Relaxed structures from a DFT study of Ir(MeCp)(chd) adsorbed on Ir(111) precovered with 5.0 O per nm²

They can include metastable forms and reference structures, such as a clean host or a free molecule. Learned potentials proposed many of the starting structures, and made any amorphous part.

A slab (C12H15Ir151O8), relaxed in rev-vdW-DF2 with the first 100 atoms held:
186
Lattice="13.643 0 0 -6.8215 11.8152 0 0 0 32.5" pbc="T T F"
Ir 1.364 0.788 6
Ir 4.093 0.788 6
Ir 6.821 0.788 6
Ir 9.55 0.788 6
Ir 12.279 0.788 6
Ir 0 3.151 6
Ir 2.729 3.151 6
Ir 5.457 3.151 6
Ir 8.186 3.151 6
Ir 10.914 3.151 6
Ir -1.364 5.514 6
Ir 1.364 5.514 6
Ir 4.093 5.514 6
Ir 6.822 5.514 6
Ir 9.55 5.514 6
Ir -2.729 7.877 6
Ir 0 7.877 6
Ir 2.729 7.877 6
Ir 5.457 7.877 6
Ir 8.186 7.877 6
Ir -4.093 10.24 6
Ir -1.364 10.24 6
Ir 1.364 10.24 6
Ir 4.093 10.24 6
Ir 6.822 10.24 6
Ir 0 0 8.228
Ir 2.729 0 8.228
Ir 5.457 0 8.228
Ir 8.186 0 8.228
Ir 10.914 0 8.228
Ir -1.364 2.363 8.228
Ir 1.364 2.363 8.228
Ir 4.093 2.363 8.228
Ir 6.822 2.363 8.228
Ir 9.55 2.363 8.228
Ir -2.729 4.726 8.228
Ir 0 4.726 8.228
Ir 2.729 4.726 8.228
Ir 5.457 4.726 8.228
Ir 8.186 4.726 8.228
Ir -4.093 7.089 8.228
Ir -1.364 7.089 8.228
Ir 1.364 7.089 8.228
Ir 4.093 7.089 8.228
Ir 6.821 7.089 8.228
Ir -5.457 9.452 8.228
Ir -2.729 9.452 8.228
Ir 0 9.452 8.228
Ir 2.729 9.452 8.228
Ir 5.457 9.452 8.228
Ir 0 1.575 10.456
Ir 2.729 1.575 10.456
Ir 5.457 1.575 10.456
Ir 8.186 1.575 10.456
Ir 10.914 1.575 10.456
Ir -1.364 3.938 10.456
Ir 1.364 3.938 10.456
Ir 4.093 3.938 10.456
Ir 6.822 3.938 10.456
Ir 9.55 3.938 10.456
Ir -2.729 6.301 10.456
Ir 0 6.301 10.456
Ir 2.729 6.301 10.456
Ir 5.457 6.301 10.456
Ir 8.186 6.301 10.456
Ir -4.093 8.665 10.456
Ir -1.364 8.665 10.456
Ir 1.364 8.665 10.456
Ir 4.093 8.665 10.456
Ir 6.821 8.665 10.456
Ir -5.457 11.027 10.456
Ir -2.729 11.027 10.456
Ir 0 11.027 10.456
Ir 2.729 11.027 10.456
Ir 5.457 11.027 10.456
Ir 1.364 0.788 12.684
Ir 4.093 0.788 12.684
Ir 6.821 0.788 12.684
Ir 9.55 0.788 12.684
Ir 12.279 0.788 12.684
Ir 0 3.151 12.684
Ir 2.729 3.151 12.684
Ir 5.457 3.151 12.684
Ir 8.186 3.151 12.684
Ir 10.914 3.151 12.684
Ir -1.364 5.514 12.684
Ir 1.364 5.514 12.684
Ir 4.093 5.514 12.684
Ir 6.822 5.514 12.684
Ir 9.55 5.514 12.684
Ir -2.729 7.877 12.684
Ir 0 7.877 12.684
Ir 2.729 7.877 12.684
Ir 5.457 7.877 12.684
Ir 8.186 7.877 12.684
Ir -4.093 10.24 12.684
Ir -1.364 10.24 12.684
Ir 1.364 10.24 12.684
Ir 4.093 10.24 12.684
Ir 6.822 10.24 12.684
Ir 2.729 0.018 14.907
Ir 5.461 0.002 14.883
Ir 10.915 0.017 14.899
Ir 4.092 2.349 14.925
Ir -1.353 2.365 14.908
Ir 1.359 2.369 14.878
Ir 6.821 2.378 14.907
Ir 9.539 2.355 14.902
Ir -2.722 4.737 14.907
Ir 0 4.727 14.928
Ir 2.724 4.73 14.887
Ir 5.44 4.719 14.907
Ir 8.199 4.716 14.9
Ir -1.364 7.083 14.88
Ir 1.363 7.083 14.889
Ir 4.107 7.097 14.917
Ir 6.819 7.089 14.88
Ir 9.536 7.08 14.905
Ir -2.714 9.444 14.906
Ir 2.716 9.44 14.907
Ir -5.442 9.461 14.93
Ir -0.009 9.458 14.925
Ir 5.456 9.452 14.884
Ir 1.376 11.807 14.909
Ir 6.809 11.804 14.905
Ir -0.021 1.545 17.129
Ir 5.468 1.581 17.134
Ir 8.182 1.575 17.121
Ir 10.916 1.586 17.117
Ir 4.091 3.928 17.111
Ir 9.56 3.932 17.122
Ir -1.316 3.965 17.14
Ir 6.825 3.952 17.114
Ir -2.764 6.3 17.125
Ir 2.78 6.33 17.072
Ir 5.42 6.33 17.149
Ir 8.171 6.28 17.106
Ir 4.099 8.621 17.143
Ir -4.125 8.683 17.118
Ir 1.351 8.666 17.106
Ir 6.864 8.684 17.087
Ir -5.459 10.995 17.115
Ir -2.722 11.03 17.076
Ir 0.011 11.036 17.13
Ir 2.743 11.024 17.118
Ir 5.432 11.024 17.111
Ir 2.786 1.552 17.209
Ir 1.324 3.991 17.167
Ir 0.029 6.242 17.165
Ir -1.356 8.724 17.212
O 1.32 0.741 18.444
O 2.701 3.233 18.445
O 10.935 3.165 18.444
O 6.79 5.526 18.448
O -2.8 7.87 18.447
O 6.824 0.794 18.464
O 0.055 7.818 18.451
O 4.091 10.215 18.451
H 7.028 9.008 19.315
H -3.384 10.592 19.691
H 8.687 7.136 19.833
C 6.998 8.527 20.319
H 5.045 7.652 20.448
C 7.988 7.518 20.58
H -1.853 8.446 20.657
H 1.467 0.26 20.79
H 5.087 9.382 20.8
C -3.639 10.628 20.752
C 5.629 8.438 20.961
C -4.692 11.406 21.334
C -1.802 8.986 21.613
H -0.873 9.579 21.608
Ir -5.163 9.273 21.697
C -2.983 9.882 21.789
C 8.113 7.18 21.967
H 8.909 6.521 22.32
H -1.732 8.254 22.429
C 5.779 8.128 22.466
H 5.207 7.222 22.738
C -4.691 11.159 22.748
C 7.238 7.923 22.837
C -3.644 10.213 23.024
H 5.37 8.95 23.071
H -5.355 11.613 23.478
H 7.441 7.843 23.909
H -3.381 9.819 24.003

A slab (C12H15Ir151O8), relaxed in rev-vdW-DF2 with the first 100 atoms held:
186
Lattice="13.643 0 0 -6.8215 11.8152 0 0 0 32.5" pbc="T T F"
Ir 1.364 0.788 6
Ir 4.093 0.788 6
Ir 6.821 0.788 6
Ir 9.55 0.788 6
Ir 12.279 0.788 6
Ir 0 3.151 6
Ir 2.729 3.151 6
Ir 5.457 3.151 6
Ir 8.186 3.151 6
Ir 10.914 3.151 6
Ir -1.364 5.514 6
Ir 1.364 5.514 6
Ir 4.093 5.514 6
Ir 6.822 5.514 6
Ir 9.55 5.514 6
Ir -2.729 7.877 6
Ir 0 7.877 6
Ir 2.729 7.877 6
Ir 5.457 7.877 6
Ir 8.186 7.877 6
Ir -4.093 10.24 6
Ir -1.364 10.24 6
Ir 1.364 10.24 6
Ir 4.093 10.24 6
Ir 6.822 10.24 6
Ir 0 0 8.228
Ir 2.729 0 8.228
Ir 5.457 0 8.228
Ir 8.186 0 8.228
Ir 10.914 0 8.228
Ir -1.364 2.363 8.228
Ir 1.364 2.363 8.228
Ir 4.093 2.363 8.228
Ir 6.822 2.363 8.228
Ir 9.55 2.363 8.228
Ir -2.729 4.726 8.228
Ir 0 4.726 8.228
Ir 2.729 4.726 8.228
Ir 5.457 4.726 8.228
Ir 8.186 4.726 8.228
Ir -4.093 7.089 8.228
Ir -1.364 7.089 8.228
Ir 1.364 7.089 8.228
Ir 4.093 7.089 8.228
Ir 6.821 7.089 8.228
Ir -5.457 9.452 8.228
Ir -2.729 9.452 8.228
Ir 0 9.452 8.228
Ir 2.729 9.452 8.228
Ir 5.457 9.452 8.228
Ir 0 1.575 10.456
Ir 2.729 1.575 10.456
Ir 5.457 1.575 10.456
Ir 8.186 1.575 10.456
Ir 10.914 1.575 10.456
Ir -1.364 3.938 10.456
Ir 1.364 3.938 10.456
Ir 4.093 3.938 10.456
Ir 6.822 3.938 10.456
Ir 9.55 3.938 10.456
Ir -2.729 6.301 10.456
Ir 0 6.301 10.456
Ir 2.729 6.301 10.456
Ir 5.457 6.301 10.456
Ir 8.186 6.301 10.456
Ir -4.093 8.665 10.456
Ir -1.364 8.665 10.456
Ir 1.364 8.665 10.456
Ir 4.093 8.665 10.456
Ir 6.821 8.665 10.456
Ir -5.457 11.027 10.456
Ir -2.729 11.027 10.456
Ir 0 11.027 10.456
Ir 2.729 11.027 10.456
Ir 5.457 11.027 10.456
Ir 1.364 0.788 12.684
Ir 4.093 0.788 12.684
Ir 6.821 0.788 12.684
Ir 9.55 0.788 12.684
Ir 12.279 0.788 12.684
Ir 0 3.151 12.684
Ir 2.729 3.151 12.684
Ir 5.457 3.151 12.684
Ir 8.186 3.151 12.684
Ir 10.914 3.151 12.684
Ir -1.364 5.514 12.684
Ir 1.364 5.514 12.684
Ir 4.093 5.514 12.684
Ir 6.822 5.514 12.684
Ir 9.55 5.514 12.684
Ir -2.729 7.877 12.684
Ir 0 7.877 12.684
Ir 2.729 7.877 12.684
Ir 5.457 7.877 12.684
Ir 8.186 7.877 12.684
Ir -4.093 10.24 12.684
Ir -1.364 10.24 12.684
Ir 1.364 10.24 12.684
Ir 4.093 10.24 12.684
Ir 6.822 10.24 12.684
Ir 0 0.019 14.912
Ir 2.731 0 14.882
Ir 8.187 0.017 14.9
Ir 1.364 2.346 14.917
Ir 4.094 2.38 14.907
Ir 6.81 2.356 14.903
Ir 9.562 2.365 14.905
Ir 12.274 2.369 14.875
Ir -2.725 4.727 14.924
Ir -0.003 4.737 14.898
Ir 2.707 4.721 14.905
Ir 5.472 4.719 14.901
Ir 8.194 4.738 14.904
Ir -4.09 7.083 14.879
Ir -1.353 7.078 14.908
Ir 1.369 7.089 14.94
Ir 4.089 7.09 14.878
Ir 6.808 7.081 14.905
Ir -5.441 9.442 14.913
Ir -0.013 9.435 14.908
Ir 2.725 9.449 14.881
Ir -2.736 9.459 14.923
Ir 5.476 9.463 14.921
Ir -1.351 11.806 14.91
Ir 4.081 11.803 14.905
Ir 10.894 1.544 17.127
Ir 2.739 1.579 17.132
Ir 5.454 1.575 17.12
Ir 8.188 1.586 17.115
Ir 1.373 3.917 17.091
Ir 6.833 3.934 17.121
Ir -1.411 3.977 17.148
Ir 4.101 3.956 17.111
Ir 9.592 3.963 17.136
Ir -2.715 6.248 17.144
Ir 2.725 6.331 17.125
Ir 5.444 6.286 17.113
Ir 8.15 6.303 17.124
Ir 1.385 8.649 17.116
Ir -1.382 8.672 17.101
Ir 4.139 8.688 17.072
Ir 6.781 8.684 17.13
Ir -5.451 11.03 17.076
Ir -2.719 11.04 17.129
Ir 0.016 11.024 17.119
Ir 2.705 11.025 17.114
Ir 5.453 10.985 17.126
Ir 0.059 1.547 17.207
Ir 0.041 6.324 17.194
Ir -4.084 8.729 17.216
O 12.237 0.737 18.44
O -0.038 3.228 18.442
O 8.205 3.165 18.447
O 8.114 7.872 18.441
O 4.095 0.798 18.468
O 4.077 5.532 18.462
O -2.68 7.823 18.453
O 1.362 10.228 18.462
H 0.76 5.325 19.317
C 0.043 6.305 19.334
H -1.876 5.202 19.894
H 1.693 7.787 19.886
H 3.268 3.587 19.971
H 1.443 2.173 20.139
C -1.133 5.947 20.172
C 0.753 7.316 20.164
C 2.989 3.435 21.026
C 1.744 2.54 21.131
Ir 0.693 5.413 21.278
C -1.19 6.771 21.321
C -0.014 7.603 21.314
H 3.868 2.969 21.506
H 3.506 5.542 21.478
H -0.396 2.843 21.639
H 1.945 1.643 21.744
C 2.734 4.788 21.66
C 0.59 3.305 21.75
H -3.046 7.568 21.981
H 0.244 8.335 22.077
C -2.307 6.818 22.308
H -2.823 5.851 22.371
C 0.802 4.094 22.934
C 1.993 4.906 22.884
H -1.955 7.102 23.309
H 2.214 5.642 23.659
H 0.085 4.182 23.751

A slab (C12H15Ir151O8), relaxed in rev-vdW-DF2 with the first 100 atoms held:
186
Lattice="13.643 0 0 -6.8215 11.8152 0 0 0 32.5" pbc="T T F"
Ir 1.364 0.788 6
Ir 4.093 0.788 6
Ir 6.821 0.788 6
Ir 9.55 0.788 6
Ir 12.279 0.788 6
Ir 0 3.151 6
Ir 2.729 3.151 6
Ir 5.457 3.151 6
Ir 8.186 3.151 6
Ir 10.914 3.151 6
Ir -1.364 5.514 6
Ir 1.364 5.514 6
Ir 4.093 5.514 6
Ir 6.822 5.514 6
Ir 9.55 5.514 6
Ir -2.729 7.877 6
Ir 0 7.877 6
Ir 2.729 7.877 6
Ir 5.457 7.877 6
Ir 8.186 7.877 6
Ir -4.093 10.24 6
Ir -1.364 10.24 6
Ir 1.364 10.24 6
Ir 4.093 10.24 6
Ir 6.822 10.24 6
Ir 0 0 8.228
Ir 2.729 0 8.228
Ir 5.457 0 8.228
Ir 8.186 0 8.228
Ir 10.914 0 8.228
Ir -1.364 2.363 8.228
Ir 1.364 2.363 8.228
Ir 4.093 2.363 8.228
Ir 6.822 2.363 8.228
Ir 9.55 2.363 8.228
Ir -2.729 4.726 8.228
Ir 0 4.726 8.228
Ir 2.729 4.726 8.228
Ir 5.457 4.726 8.228
Ir 8.186 4.726 8.228
Ir -4.093 7.089 8.228
Ir -1.364 7.089 8.228
Ir 1.364 7.089 8.228
Ir 4.093 7.089 8.228
Ir 6.821 7.089 8.228
Ir -5.457 9.452 8.228
Ir -2.729 9.452 8.228
Ir 0 9.452 8.228
Ir 2.729 9.452 8.228
Ir 5.457 9.452 8.228
Ir 0 1.575 10.456
Ir 2.729 1.575 10.456
Ir 5.457 1.575 10.456
Ir 8.186 1.575 10.456
Ir 10.914 1.575 10.456
Ir -1.364 3.938 10.456
Ir 1.364 3.938 10.456
Ir 4.093 3.938 10.456
Ir 6.822 3.938 10.456
Ir 9.55 3.938 10.456
Ir -2.729 6.301 10.456
Ir 0 6.301 10.456
Ir 2.729 6.301 10.456
Ir 5.457 6.301 10.456
Ir 8.186 6.301 10.456
Ir -4.093 8.665 10.456
Ir -1.364 8.665 10.456
Ir 1.364 8.665 10.456
Ir 4.093 8.665 10.456
Ir 6.821 8.665 10.456
Ir -5.457 11.027 10.456
Ir -2.729 11.027 10.456
Ir 0 11.027 10.456
Ir 2.729 11.027 10.456
Ir 5.457 11.027 10.456
Ir 1.364 0.788 12.684
Ir 4.093 0.788 12.684
Ir 6.821 0.788 12.684
Ir 9.55 0.788 12.684
Ir 12.279 0.788 12.684
Ir 0 3.151 12.684
Ir 2.729 3.151 12.684
Ir 5.457 3.151 12.684
Ir 8.186 3.151 12.684
Ir 10.914 3.151 12.684
Ir -1.364 5.514 12.684
Ir 1.364 5.514 12.684
Ir 4.093 5.514 12.684
Ir 6.822 5.514 12.684
Ir 9.55 5.514 12.684
Ir -2.729 7.877 12.684
Ir 0 7.877 12.684
Ir 2.729 7.877 12.684
Ir 5.457 7.877 12.684
Ir 8.186 7.877 12.684
Ir -4.093 10.24 12.684
Ir -1.364 10.24 12.684
Ir 1.364 10.24 12.684
Ir 4.093 10.24 12.684
Ir 6.822 10.24 12.684
Ir 2.727 0.018 14.905
Ir 5.464 0 14.885
Ir 10.915 0.019 14.903
Ir -1.355 2.362 14.901
Ir 1.361 2.366 14.874
Ir 4.09 2.351 14.922
Ir 6.821 2.377 14.907
Ir 9.538 2.355 14.901
Ir -2.722 4.739 14.903
Ir 0 4.711 14.921
Ir 2.726 4.746 14.909
Ir 5.441 4.717 14.909
Ir 8.201 4.715 14.9
Ir -1.362 7.092 14.889
Ir 1.36 7.091 14.888
Ir 4.105 7.098 14.924
Ir 6.822 7.09 14.884
Ir 9.537 7.082 14.904
Ir 5.445 9.442 14.911
Ir -5.445 9.461 14.928
Ir -2.724 9.453 14.883
Ir 0 9.453 14.928
Ir 2.721 9.452 14.878
Ir 1.373 11.804 14.911
Ir 6.806 11.801 14.909
Ir -0.018 1.546 17.131
Ir 5.47 1.574 17.133
Ir 8.182 1.567 17.119
Ir 10.924 1.595 17.111
Ir -1.315 3.943 17.136
Ir 4.09 3.932 17.105
Ir 6.835 3.946 17.114
Ir 9.565 3.935 17.125
Ir -0.003 6.247 17.074
Ir -2.739 6.318 17.119
Ir 2.742 6.315 17.109
Ir 5.462 6.293 17.132
Ir 8.191 6.276 17.111
Ir -4.106 8.68 17.128
Ir -1.319 8.681 17.149
Ir 6.864 8.682 17.087
Ir -5.444 10.987 17.117
Ir -2.723 11.03 17.074
Ir 5.439 11.032 17.102
Ir 2.745 11.054 17.13
Ir 2.793 1.543 17.211
Ir 1.333 3.982 17.153
Ir 4.154 8.624 17.216
Ir 1.296 8.668 17.168
Ir 0.02 10.971 17.151
O 1.321 0.738 18.442
O 6.822 0.763 18.446
O 2.709 3.226 18.447
O 10.933 3.166 18.448
O -2.724 7.901 18.441
O 2.644 7.857 18.447
O 6.817 5.511 18.463
O 4.104 10.29 18.461
H 7.057 8.981 19.31
H -3.397 10.624 19.696
H 8.736 7.126 19.835
C 7.028 8.498 20.314
H 5.083 7.597 20.43
C 8.03 7.501 20.579
H -1.827 8.508 20.647
H 1.425 0.249 20.804
H 5.102 9.328 20.78
C -3.653 10.651 20.757
C 5.656 8.391 20.945
C -4.72 11.407 21.343
C -1.785 9.039 21.608
H -0.866 9.65 21.611
Ir -5.151 9.264 21.695
C -2.982 9.912 21.79
C 8.151 7.168 21.967
H 8.953 6.52 22.326
H -1.702 8.301 22.417
C 5.801 8.083 22.451
H 5.241 7.169 22.72
C 7.261 7.901 22.83
C -4.712 11.152 22.756
C -3.647 10.225 23.027
H 5.376 8.9 23.053
H -5.386 11.588 23.488
H 7.46 7.826 23.904
H -3.376 9.832 24.004

A slab (C12H15Ir151O8), relaxed in rev-vdW-DF2 with the first 100 atoms held:
186
Lattice="13.643 0 0 -6.8215 11.8152 0 0 0 32.5" pbc="T T F"
Ir 1.364 0.788 6
Ir 4.093 0.788 6
Ir 6.821 0.788 6
Ir 9.55 0.788 6
Ir 12.279 0.788 6
Ir 0 3.151 6
Ir 2.729 3.151 6
Ir 5.457 3.151 6
Ir 8.186 3.151 6
Ir 10.914 3.151 6
Ir -1.364 5.514 6
Ir 1.364 5.514 6
Ir 4.093 5.514 6
Ir 6.822 5.514 6
Ir 9.55 5.514 6
Ir -2.729 7.877 6
Ir 0 7.877 6
Ir 2.729 7.877 6
Ir 5.457 7.877 6
Ir 8.186 7.877 6
Ir -4.093 10.24 6
Ir -1.364 10.24 6
Ir 1.364 10.24 6
Ir 4.093 10.24 6
Ir 6.822 10.24 6
Ir 0 0 8.228
Ir 2.729 0 8.228
Ir 5.457 0 8.228
Ir 8.186 0 8.228
Ir 10.914 0 8.228
Ir -1.364 2.363 8.228
Ir 1.364 2.363 8.228
Ir 4.093 2.363 8.228
Ir 6.822 2.363 8.228
Ir 9.55 2.363 8.228
Ir -2.729 4.726 8.228
Ir 0 4.726 8.228
Ir 2.729 4.726 8.228
Ir 5.457 4.726 8.228
Ir 8.186 4.726 8.228
Ir -4.093 7.089 8.228
Ir -1.364 7.089 8.228
Ir 1.364 7.089 8.228
Ir 4.093 7.089 8.228
Ir 6.821 7.089 8.228
Ir -5.457 9.452 8.228
Ir -2.729 9.452 8.228
Ir 0 9.452 8.228
Ir 2.729 9.452 8.228
Ir 5.457 9.452 8.228
Ir 0 1.575 10.456
Ir 2.729 1.575 10.456
Ir 5.457 1.575 10.456
Ir 8.186 1.575 10.456
Ir 10.914 1.575 10.456
Ir -1.364 3.938 10.456
Ir 1.364 3.938 10.456
Ir 4.093 3.938 10.456
Ir 6.822 3.938 10.456
Ir 9.55 3.938 10.456
Ir -2.729 6.301 10.456
Ir 0 6.301 10.456
Ir 2.729 6.301 10.456
Ir 5.457 6.301 10.456
Ir 8.186 6.301 10.456
Ir -4.093 8.665 10.456
Ir -1.364 8.665 10.456
Ir 1.364 8.665 10.456
Ir 4.093 8.665 10.456
Ir 6.821 8.665 10.456
Ir -5.457 11.027 10.456
Ir -2.729 11.027 10.456
Ir 0 11.027 10.456
Ir 2.729 11.027 10.456
Ir 5.457 11.027 10.456
Ir 1.364 0.788 12.684
Ir 4.093 0.788 12.684
Ir 6.821 0.788 12.684
Ir 9.55 0.788 12.684
Ir 12.279 0.788 12.684
Ir 0 3.151 12.684
Ir 2.729 3.151 12.684
Ir 5.457 3.151 12.684
Ir 8.186 3.151 12.684
Ir 10.914 3.151 12.684
Ir -1.364 5.514 12.684
Ir 1.364 5.514 12.684
Ir 4.093 5.514 12.684
Ir 6.822 5.514 12.684
Ir 9.55 5.514 12.684
Ir -2.729 7.877 12.684
Ir 0 7.877 12.684
Ir 2.729 7.877 12.684
Ir 5.457 7.877 12.684
Ir 8.186 7.877 12.684
Ir -4.093 10.24 12.684
Ir -1.364 10.24 12.684
Ir 1.364 10.24 12.684
Ir 4.093 10.24 12.684
Ir 6.822 10.24 12.684
Ir 2.724 0.013 14.91
Ir 5.459 0.002 14.879
Ir 10.917 0.016 14.901
Ir 4.092 2.347 14.922
Ir -1.351 2.363 14.906
Ir 1.359 2.368 14.875
Ir 6.821 2.379 14.905
Ir 9.539 2.355 14.899
Ir -2.721 4.738 14.905
Ir 0.001 4.727 14.929
Ir 2.725 4.731 14.884
Ir 5.44 4.721 14.907
Ir 8.2 4.716 14.899
Ir -1.364 7.083 14.877
Ir 1.366 7.084 14.886
Ir 4.116 7.099 14.918
Ir 6.821 7.102 14.9
Ir 9.53 7.084 14.904
Ir -2.72 9.443 14.905
Ir 2.719 9.441 14.907
Ir 5.471 9.446 14.905
Ir -5.455 9.454 14.948
Ir -0.01 9.458 14.922
Ir 1.378 11.805 14.907
Ir 6.81 11.795 14.906
Ir -0.023 1.55 17.124
Ir 5.468 1.579 17.13
Ir 8.18 1.574 17.116
Ir 10.916 1.59 17.112
Ir 4.09 3.926 17.108
Ir 6.828 3.944 17.11
Ir 9.564 3.927 17.12
Ir -1.317 3.965 17.136
Ir -2.76 6.299 17.119
Ir 2.777 6.328 17.068
Ir 5.426 6.316 17.135
Ir 8.171 6.271 17.09
Ir 4.094 8.632 17.117
Ir -4.109 8.687 17.104
Ir 1.354 8.667 17.102
Ir -5.462 10.999 17.114
Ir -2.72 11.03 17.07
Ir 0.011 11.036 17.125
Ir 2.738 11.033 17.112
Ir 5.438 11.021 17.117
Ir 2.788 1.56 17.202
Ir 1.327 3.992 17.164
Ir 0.031 6.244 17.161
Ir -1.349 8.722 17.204
Ir 6.871 8.671 17.316
O 1.317 0.758 18.44
O 2.703 3.234 18.45
O 10.936 3.164 18.448
O 6.795 5.501 18.449
O -2.787 7.86 18.448
O 4.069 10.251 18.448
O 6.823 0.793 18.465
O 0.059 7.823 18.451
H 8.823 7.277 19.486
C 6.892 8.491 19.468
H -3.27 11.127 19.584
H 4.71 8.595 19.676
H 7.032 9.666 19.79
H 5.44 7.005 19.961
C 8.027 7.729 20.077
C 5.558 8.085 20.142
H -1.892 8.78 20.375
C -3.664 10.979 20.592
H 1.466 0.636 20.655
Ir -5.309 9.533 21.169
C -4.765 11.702 21.176
C -2.007 9.13 21.408
C 7.944 7.454 21.477
C -3.18 10.04 21.55
C 5.567 8.375 21.64
H -1.088 9.671 21.688
H 5.185 9.389 21.84
H 8.715 6.853 21.965
H -2.097 8.256 22.068
H 4.89 7.673 22.161
C 6.967 8.232 22.192
C -4.956 11.258 22.514
C -4.014 10.188 22.735
H -5.7 11.624 23.215
H 7.054 8.242 23.283
H -3.893 9.623 23.657

A slab (C12H15Ir151O8), relaxed in rev-vdW-DF2 with the first 100 atoms held:
186
Lattice="13.643 0 0 -6.8215 11.8152 0 0 0 32.5" pbc="T T F"
Ir 1.364 0.788 6
Ir 4.093 0.788 6
Ir 6.821 0.788 6
Ir 9.55 0.788 6
Ir 12.279 0.788 6
Ir 0 3.151 6
Ir 2.729 3.151 6
Ir 5.457 3.151 6
Ir 8.186 3.151 6
Ir 10.914 3.151 6
Ir -1.364 5.514 6
Ir 1.364 5.514 6
Ir 4.093 5.514 6
Ir 6.822 5.514 6
Ir 9.55 5.514 6
Ir -2.729 7.877 6
Ir 0 7.877 6
Ir 2.729 7.877 6
Ir 5.457 7.877 6
Ir 8.186 7.877 6
Ir -4.093 10.24 6
Ir -1.364 10.24 6
Ir 1.364 10.24 6
Ir 4.093 10.24 6
Ir 6.822 10.24 6
Ir 0 0 8.228
Ir 2.729 0 8.228
Ir 5.457 0 8.228
Ir 8.186 0 8.228
Ir 10.914 0 8.228
Ir -1.364 2.363 8.228
Ir 1.364 2.363 8.228
Ir 4.093 2.363 8.228
Ir 6.822 2.363 8.228
Ir 9.55 2.363 8.228
Ir -2.729 4.726 8.228
Ir 0 4.726 8.228
Ir 2.729 4.726 8.228
Ir 5.457 4.726 8.228
Ir 8.186 4.726 8.228
Ir -4.093 7.089 8.228
Ir -1.364 7.089 8.228
Ir 1.364 7.089 8.228
Ir 4.093 7.089 8.228
Ir 6.821 7.089 8.228
Ir -5.457 9.452 8.228
Ir -2.729 9.452 8.228
Ir 0 9.452 8.228
Ir 2.729 9.452 8.228
Ir 5.457 9.452 8.228
Ir 0 1.575 10.456
Ir 2.729 1.575 10.456
Ir 5.457 1.575 10.456
Ir 8.186 1.575 10.456
Ir 10.914 1.575 10.456
Ir -1.364 3.938 10.456
Ir 1.364 3.938 10.456
Ir 4.093 3.938 10.456
Ir 6.822 3.938 10.456
Ir 9.55 3.938 10.456
Ir -2.729 6.301 10.456
Ir 0 6.301 10.456
Ir 2.729 6.301 10.456
Ir 5.457 6.301 10.456
Ir 8.186 6.301 10.456
Ir -4.093 8.665 10.456
Ir -1.364 8.665 10.456
Ir 1.364 8.665 10.456
Ir 4.093 8.665 10.456
Ir 6.821 8.665 10.456
Ir -5.457 11.027 10.456
Ir -2.729 11.027 10.456
Ir 0 11.027 10.456
Ir 2.729 11.027 10.456
Ir 5.457 11.027 10.456
Ir 1.364 0.788 12.684
Ir 4.093 0.788 12.684
Ir 6.821 0.788 12.684
Ir 9.55 0.788 12.684
Ir 12.279 0.788 12.684
Ir 0 3.151 12.684
Ir 2.729 3.151 12.684
Ir 5.457 3.151 12.684
Ir 8.186 3.151 12.684
Ir 10.914 3.151 12.684
Ir -1.364 5.514 12.684
Ir 1.364 5.514 12.684
Ir 4.093 5.514 12.684
Ir 6.822 5.514 12.684
Ir 9.55 5.514 12.684
Ir -2.729 7.877 12.684
Ir 0 7.877 12.684
Ir 2.729 7.877 12.684
Ir 5.457 7.877 12.684
Ir 8.186 7.877 12.684
Ir -4.093 10.24 12.684
Ir -1.364 10.24 12.684
Ir 1.364 10.24 12.684
Ir 4.093 10.24 12.684
Ir 6.822 10.24 12.684
Ir 2.728 0.015 14.904
Ir 5.46 0.001 14.88
Ir 10.913 0.019 14.896
Ir 4.091 2.348 14.924
Ir -1.352 2.366 14.907
Ir 1.36 2.37 14.876
Ir 6.821 2.376 14.902
Ir 9.538 2.356 14.899
Ir -2.722 4.738 14.906
Ir 0 4.728 14.928
Ir 2.725 4.731 14.885
Ir 5.44 4.72 14.904
Ir 8.199 4.717 14.898
Ir -1.364 7.084 14.879
Ir 1.364 7.084 14.887
Ir 4.112 7.099 14.918
Ir 6.821 7.101 14.901
Ir 9.532 7.082 14.905
Ir -2.718 9.443 14.909
Ir 2.717 9.439 14.907
Ir 5.463 9.449 14.896
Ir -0.01 9.457 14.924
Ir 1.378 11.805 14.909
Ir 6.808 11.802 14.902
Ir -5.451 9.455 14.953
Ir -0.02 1.55 17.129
Ir 5.468 1.579 17.128
Ir 8.181 1.574 17.117
Ir 10.914 1.589 17.115
Ir 4.092 3.929 17.107
Ir 6.828 3.938 17.102
Ir 9.561 3.933 17.12
Ir -1.317 3.966 17.137
Ir -2.763 6.301 17.126
Ir 2.776 6.33 17.07
Ir 5.418 6.318 17.138
Ir 8.173 6.279 17.104
Ir 4.091 8.623 17.135
Ir -4.107 8.673 17.112
Ir 1.351 8.667 17.103
Ir -5.447 11.024 17.089
Ir -2.72 11.031 17.075
Ir 0.01 11.037 17.127
Ir 2.742 11.027 17.115
Ir 5.425 11.035 17.091
Ir 2.787 1.556 17.212
Ir 1.325 3.993 17.165
Ir 0.03 6.243 17.163
Ir -1.354 8.724 17.217
Ir 6.859 8.696 17.198
O 2.705 3.237 18.444
O 10.932 3.165 18.445
O 6.796 5.481 18.434
O 0.059 7.819 18.449
O 1.32 0.76 18.453
O 6.825 0.794 18.463
O -2.787 7.86 18.454
O 4.086 10.219 18.453
H 5.824 9.457 19.539
C 6.791 8.941 19.562
H -5.47 10.726 19.842
C 7.992 9.663 19.991
H 6.18 6.829 20.134
H 9.416 5.714 20.205
C 6.928 7.613 20.179
C -4.752 8.742 20.594
C 8.256 7.439 20.665
H -3.728 8.953 20.895
C 8.902 6.161 21.075
H 8.158 5.434 21.428
H 9.653 6.323 21.86
Ir 7.176 8.909 21.944
H 4.883 10.228 22.982
H 4.88 7.723 23.164
H -6.492 11.404 23.33
C 5.753 9.683 23.354
C 5.78 8.257 23.481
C 7.022 10.337 23.512
H -4.526 9.839 23.707
C 8.107 9.424 23.782
H 6.728 6.534 24.334
C 6.582 7.594 24.588
H 8.77 7.584 24.659
C 7.941 8.298 24.782
H 5.992 7.612 25.522
H 8.036 8.708 25.804
